Relaxed structures: In0.1875Al0.125Ga0.6875As/GaAs0.625Sb0.375 on GaAs(001)

Each layer is strained to the substrate's lattice, and an alloy is one quasirandom cell.

A superlattice of the two layers (Al2As41Ga41In5Sb7), relaxed in r2SCAN:
96
Lattice="7.9917 0 0 0 7.9917 0 0 0 35.3578" pbc="T T T"
Ga 0 3.991 0.649
In 0 7.991 0.678
In 3.996 0.082 0.772
Ga 3.996 3.933 0.761
As 1.958 3.978 2.148
As 6.033 3.978 2.148
As 1.969 0.007 2.358
As 6.022 0.007 2.357
Ga 1.952 2.049 3.679
Ga 6.038 2.048 3.679
Ga 1.974 5.935 3.655
Ga 6.014 5.935 3.654
As 3.995 2.1 5.027
As 3.995 5.888 5.028
As 7.989 5.979 5.125
As -0.001 2.006 5.162
Ga 3.995 3.994 6.543
Ga 0 4.002 6.564
In 3.994 7.99 6.556
Al 7.991 7.979 6.582
As 2.002 3.988 7.971
As 5.99 3.996 7.97
As 1.905 7.986 8.108
As 6.082 7.988 8.107
Al 1.983 2.04 9.456
Ga 6.007 2.047 9.459
Ga 1.985 5.936 9.455
Ga 6.006 5.941 9.457
As 0.003 2.106 10.887
As 3.993 2.086 10.853
As 0 5.886 10.888
As 3.996 5.905 10.852
In 7.991 0.001 12.405
Ga 3.997 3.998 12.377
Ga 7.99 3.995 12.423
In 3.998 7.99 12.396
As 2.011 3.997 13.841
As 5.98 3.999 13.843
As 2.003 7.988 14.032
As 5.989 7.988 14.034
Ga 2.014 2.045 15.342
Ga 5.978 2.045 15.342
Ga 2.002 5.945 15.355
Ga 5.991 5.945 15.356
As 0.001 2.037 16.735
As 3.996 2.036 16.786
As 0.001 5.955 16.776
As 3.996 5.956 16.785
Ga 0 0.021 18.123
Ga 3.996 -0.001 18.161
Ga 0.001 3.972 18.217
Ga 3.996 3.997 18.25
As 1.982 0.015 19.565
As 6.011 0.015 19.564
As 1.983 3.98 19.655
As 6.01 3.98 19.655
Ga 1.925 6.027 20.997
Ga 6.067 6.027 20.997
Ga 1.994 1.963 21.063
Ga 5.999 1.963 21.063
As 3.996 1.934 22.493
As 0 1.958 22.49
As 0 6.045 22.485
Sb 3.996 6.03 22.547
Ga 0 4.003 23.822
Ga 3.996 3.863 23.942
Ga 0 0.009 24.001
Ga 3.996 0.107 24.122
As 1.962 0.052 25.5
As 6.031 0.052 25.5
Sb 1.96 3.966 25.502
Sb 6.033 3.966 25.502
Ga 2 6.104 26.96
Ga 5.992 6.104 26.96
Ga 1.89 1.908 27.083
Ga 6.102 1.908 27.083
As 0 1.936 28.608
Sb 3.996 1.948 28.603
Sb 0 6.033 28.588
Sb 3.996 6.048 28.6
Ga 0 3.888 30.06
Ga 0 0.087 30.187
Ga 3.996 3.995 30.17
Ga 3.996 0.004 30.3
As 1.962 3.961 31.537
As 6.03 3.961 31.537
As 1.962 0.035 31.664
As 6.03 0.035 31.664
Ga 1.891 5.95 32.967
Ga 6.101 5.95 32.967
Ga 1.999 2.048 33.083
Ga 5.993 2.048 33.083
As 0 2.088 34.494
As 3.996 2.098 34.512
As 0 5.902 34.485
Sb 3.996 5.916 34.466
